Relaxed structures: CdS/Hg0.625Zn0.1875Mg0.1875S on InP(110)

Each layer is strained to the substrate's lattice, and an alloy is one quasirandom cell.

Bulk Hg0.625Zn0.1875Mg0.1875S, strained in its (110) plane (10 Hg, 3 Mg, 16 S and 3 Zn atoms), relaxed in r2SCAN+rVV10:
32
Lattice="8.3226 0 0 0 11.77 0 0 0 7.9456" pbc="T T T"
Hg 4.209 0.01 0.927
S 6.271 4.285 0.878
Hg 4.223 5.852 0.946
S 6.246 10.209 0.937
Hg 8.307 11.739 0.933
S 2.105 4.397 0.987
Hg 0.007 5.84 0.966
S 2.098 10.301 0.985
S 4.156 1.467 3.034
S 8.31 1.372 3.09
Hg 2.028 2.907 3.074
Hg 6.267 2.923 3.059
S 8.31 7.247 3.117
S 4.153 7.313 3.056
Hg 2.039 8.815 3.091
Hg 6.253 8.794 3.076
Mg 4.206 0.021 4.99
Zn 8.295 0.006 4.991
S 1.988 4.622 4.993
Mg 4.163 5.808 4.993
Zn 8.292 5.838 5.008
S 6.314 10.464 5.041
S 2.014 10.565 5.006
S 6.31 4.504 5.093
S 8.175 1.514 6.816
S 8.231 7.338 6.819
S 4.233 7.41 6.842
S 4.318 1.613 6.855
Hg 2.044 2.84 6.89
Zn 6.277 2.963 6.891
Hg 2.038 8.749 6.875
Mg 6.248 8.826 6.87

A superlattice of the two layers (32 Cd, 20 Hg, 6 Mg, 64 S and 6 Zn atoms), relaxed in r2SCAN:
128
Lattice="8.3226 0 0 0 11.77 0 0 0 32.4027" pbc="T T T"
S 6.264 4.309 0.894
Cd 4.218 0.021 0.975
Cd 8.304 0.008 0.971
S 2.104 4.433 1.045
Cd 4.218 5.848 0.977
Cd 8.31 5.833 0.976
S 6.26 10.258 0.964
S 2.1 10.365 1.019
Cd 6.254 2.923 3.027
S 0.012 7.343 3.026
S 4.178 7.339 3.039
Cd 2.097 8.814 3.034
S 0.013 1.466 3.052
S 4.176 1.463 3.065
Cd 2.096 2.924 3.08
Cd 6.254 8.809 3.052
S 2.089 4.412 5.135
S 6.253 4.409 5.088
Cd 0.01 5.874 5.102
Cd 4.17 5.869 5.111
S 2.09 10.279 5.114
S 6.253 10.287 5.112
Cd 0.013 11.746 5.109
Cd 4.168 11.742 5.119
S 0.004 1.461 7.173
S 4.169 1.464 7.176
Cd 2.085 2.92 7.189
Cd 6.249 2.929 7.158
S 0.003 7.346 7.174
S 4.168 7.348 7.176
Cd 2.084 8.804 7.182
Cd 6.247 8.809 7.178
S 2.082 4.408 9.247
S 6.244 4.402 9.232
Cd 0 5.867 9.24
Cd 4.165 5.866 9.24
S 2.082 10.292 9.243
S 6.244 10.29 9.243
Cd 0.001 11.753 9.24
Cd 4.164 11.752 9.239
S 4.161 1.464 11.303
S 8.32 1.462 11.307
Cd 2.078 2.922 11.307
Cd 6.242 2.925 11.303
S 4.16 7.349 11.303
S 8.321 7.347 11.307
Cd 2.078 8.809 11.307
Cd 6.241 8.809 11.308
S 2.074 4.406 13.368
S 6.239 4.401 13.375
Cd 4.158 5.857 13.363
Cd 8.317 5.865 13.375
S 2.075 10.289 13.374
S 6.239 10.288 13.375
Cd 4.158 11.743 13.361
Cd 8.318 11.749 13.373
S 4.154 1.47 15.415
S 8.311 1.472 15.434
Cd 2.072 2.925 15.434
S 4.152 7.352 15.417
S 8.312 7.356 15.434
Cd 2.072 8.807 15.441
Cd 6.23 8.808 15.443
Cd 6.231 2.932 15.452
S 2.079 4.387 17.497
S 6.239 4.39 17.53
Hg 0.009 5.879 17.523
Hg 4.164 5.888 17.514
S 2.077 10.255 17.516
S 6.232 10.258 17.523
Hg 8.321 11.739 17.502
Hg 4.158 11.763 17.499
S 4.141 1.471 19.591
Hg 2.015 2.92 19.609
Hg 6.249 2.93 19.646
S 4.137 7.345 19.623
Hg 6.243 8.811 19.646
S 8.295 1.385 19.652
S 8.294 7.264 19.686
Hg 2.017 8.82 19.654
Mg 4.181 0.02 21.542
S 1.999 4.64 21.53
Zn 8.28 0.017 21.554
Mg 4.169 5.847 21.552
Zn 8.291 5.843 21.562
S 6.297 10.475 21.619
S 1.999 10.574 21.561
S 6.3 4.524 21.671
S 8.176 1.532 23.376
S 4.313 1.616 23.403
Hg 2.047 2.862 23.43
S 8.24 7.345 23.379
S 4.246 7.431 23.408
Hg 2.046 8.762 23.432
Mg 6.27 8.833 23.448
Zn 6.271 2.97 23.455
Hg 4.209 0.022 25.424
S 6.263 4.292 25.388
Hg 4.219 5.861 25.447
S 6.251 10.227 25.445
Hg 8.309 11.76 25.438
S 2.103 4.406 25.487
Hg 0.001 5.843 25.468
S 2.096 10.316 25.485
S 4.15 1.469 27.54
S 8.312 1.39 27.595
Hg 2.031 2.927 27.582
Hg 6.257 2.926 27.563
S 4.152 7.334 27.552
S 8.306 7.259 27.612
Hg 2.033 8.825 27.582
Hg 6.252 8.812 27.583
Mg 4.186 0.022 29.487
Zn 8.289 0.017 29.489
S 2.007 4.644 29.503
Mg 4.176 5.859 29.492
Zn 8.297 5.851 29.497
S 6.303 10.475 29.548
S 2.007 10.564 29.508
S 6.304 4.526 29.581
S 8.179 1.53 31.313
S 8.242 7.346 31.321
S 4.322 1.603 31.362
Hg 2.059 2.857 31.397
Zn 6.275 2.976 31.369
S 4.258 7.422 31.367
Hg 2.056 8.761 31.387
Mg 6.276 8.845 31.386
